Relaxed surfaces of MnCo3 (P4/mmm)

Miller indices refer to the conventional cell with roughly a = 2.8 Å, c = 5.7 Å. A slab's termination, or an adsorbate's site, needn't be the most stable one. Unless it was free, the lattice is the bulk crystal's, which may come from another functional.

A (001) slab (9 Co and 3 Mn atoms, net moment 28.4 μB), relaxed in r2SCAN with the first 6 atoms held:
12
Lattice="2.8329 0 0 0 2.8329 0 0 0 30.0776" pbc="T T F"
Mn 0 0 11.387
Co 1.416 1.416 12.915
Co 0 0 14.274
Co 1.416 1.416 15.634
Mn 0 0 17.162
Co 1.416 1.416 18.691
Co 1.416 1.416 7.218
Co 0 0 8.477
Co 1.416 1.416 9.886
Co 0 0 20.041
Co 1.416 1.416 21.417
Mn 0 0 22.951

A (102) slab (18 Co and 6 Mn atoms, net moment 55.7 μB), relaxed in r2SCAN:
24
Lattice="2.8329 0 0 0 8.0906 0 0 0 24.5101" pbc="T T F"
Mn 0 4.155 7.141
Co 1.416 1.975 7.171
Co 0 0.095 7.295
Co 1.416 6.27 7.367
Co 1.416 0.06 9.195
Mn 0 2.146 9.189
Co 0 6.174 9.246
Co 1.416 4.225 9.253
Co 0 4.198 11.239
Co 1.416 6.159 11.203
Mn 0 0.159 11.255
Co 1.416 2.244 11.294
Co 1.416 4.172 13.216
Co 1.416 0.258 13.307
Co 0 2.219 13.271
Mn 0 6.257 13.255
Co 0 0.243 15.264
Co 1.416 2.192 15.257
Mn 0 4.27 15.321
Co 1.416 6.357 15.315
Co 1.416 0.147 17.143
Co 0 6.321 17.216
Co 1.416 4.442 17.339
Mn 0 2.261 17.369

A (110) slab (18 Co and 6 Mn atoms, net moment 55.1 μB), relaxed in r2SCAN:
24
Lattice="4.0064 0 0 0 5.7754 0 0 0 24.2959" pbc="T T F"
Mn 0 0 7.057
Co 2.003 1.565 7.19
Co 2.003 4.21 7.19
Co 0 2.888 7.27
Mn 2.003 0 9.101
Co 2.003 2.888 9.117
Co 0 1.502 9.17
Co 0 4.273 9.17
Co 2.003 1.528 11.148
Co 0 2.888 11.14
Co 2.003 4.248 11.148
Mn 0 0 11.157
Mn 2.003 0 13.139
Co 0 1.528 13.148
Co 0 4.248 13.148
Co 2.003 2.888 13.156
Co 2.003 1.502 15.126
Co 2.003 4.273 15.126
Mn 0 0 15.195
Co 0 2.888 15.179
Co 2.003 2.888 17.026
Co 0 1.565 17.106
Co 0 4.21 17.106
Mn 2.003 0 17.239

A (100) slab (12 Co and 4 Mn atoms, net moment 37.1 μB), relaxed in r2SCAN with the first 8 atoms held:
16
Lattice="2.8329 0 0 0 5.7754 0 0 0 24.1952" pbc="T T F"
Co 1.416 1.529 9.973
Co 1.416 4.247 9.973
Mn 0 0 11.389
Co 0 2.888 11.389
Co 1.416 1.529 12.806
Co 1.416 4.247 12.806
Mn 0 0 14.222
Co 0 2.888 14.222
Co 1.416 1.447 7.214
Co 1.416 4.328 7.214
Co 0 2.888 8.456
Mn 0 0 8.552
Co 1.416 1.511 15.674
Co 1.416 4.265 15.674
Co 0 2.888 16.987
Mn 0 0 17.121

A (103) slab (42 Co and 14 Mn atoms, net moment 131 μB), relaxed in r2SCAN:
56
Lattice="2.8329 0 0 0 20.5509 0 0 0 25.4259" pbc="T T F"
Mn 0 0.044 7.135
Co 1.416 2.047 7.718
Co 1.416 12.215 7.751
Co 0 3.956 8.013
Co 0 14.127 8.086
Co 1.416 5.828 8.262
Co 1.416 16.04 8.266
Mn 0 7.972 8.675
Mn 0 18.184 8.668
Co 1.416 20.227 9.183
Co 1.416 10.003 9.296
Co 0 1.608 9.548
Co 0 11.914 9.567
Co 1.416 3.56 9.868
Co 1.416 13.831 9.959
Mn 0 5.612 10.277
Mn 0 15.865 10.287
Co 1.416 7.646 10.766
Co 1.416 17.907 10.761
Co 0 9.558 11.142
Co 0 19.828 11.118
Co 1.416 1.21 11.447
Co 1.416 11.485 11.499
Mn 0 3.256 11.906
Mn 0 13.524 11.961
Co 1.416 5.294 12.35
Co 1.416 15.565 12.384
Co 0 7.212 12.713
Co 0 17.488 12.713
Co 1.416 19.411 13.042
Co 1.416 9.131 13.076
Mn 0 0.901 13.465
Mn 0 11.169 13.52
Co 1.416 2.939 13.927
Co 1.416 13.214 13.979
Co 0 4.867 14.284
Co 0 15.147 14.308
Co 1.416 6.778 14.66
Co 1.416 17.069 14.665
Mn 0 8.813 15.148
Mn 0 19.111 15.139
Co 1.416 0.594 15.467
Co 1.416 10.865 15.558
Co 0 2.511 15.859
Co 0 12.816 15.878
Co 1.416 4.422 16.13
Co 1.416 14.748 16.243
Mn 0 6.453 16.751
Mn 0 16.792 16.758
Co 1.416 8.596 17.164
Co 1.416 18.936 17.16
Co 0 0.298 17.34
Co 0 10.469 17.413
Co 1.416 2.209 17.675
Co 1.416 12.377 17.708
Mn 0 14.381 18.291
